Relaxed crystal structures

NaAu (P213), relaxed in r2SCAN:
{"group": "P2_13", "cell": {"a": 5.546}, "sites": [["Au", "4a", 0.3471, 0.3471, 0.3471], ["Na", "4a", 0.657, 0.657, 0.657]]}

BaPt (Fm-3m), relaxed in r2SCAN:
{"group": "Fm-3m", "cell": {"a": 6.391}, "sites": [["Ba", "4a", 0, 0, 0], ["Pt", "4b", 0.5, 0.5, 0.5]]}

CaPt (P213), relaxed in r2SCAN:
{"group": "P2_13", "cell": {"a": 5.581}, "sites": [["Pt", "4a", 0.3358, 0.3358, 0.3358], ["Ca", "4a", 0.668, 0.668, 0.668]]}

IrGa (P213), relaxed in r2SCAN:
{"group": "P2_13", "cell": {"a": 4.862}, "sites": [["Ir", "4a", 0.3611, 0.3611, 0.3611], ["Ga", "4a", 0.6582, 0.6582, 0.6582]]}

KAu (P213), relaxed in r2SCAN:
{"group": "P2_13", "cell": {"a": 6.317}, "sites": [["Au", "4a", 0.3368, 0.3368, 0.3368], ["K", "4a", 0.6667, 0.6667, 0.6667]]}

CsAg (P213), relaxed in r2SCAN:
{"group": "P2_13", "cell": {"a": 7.146}, "sites": [["Ag", "4a", 0.34, 0.34, 0.34], ["Cs", "4a", 0.6671, 0.6671, 0.6671]]}
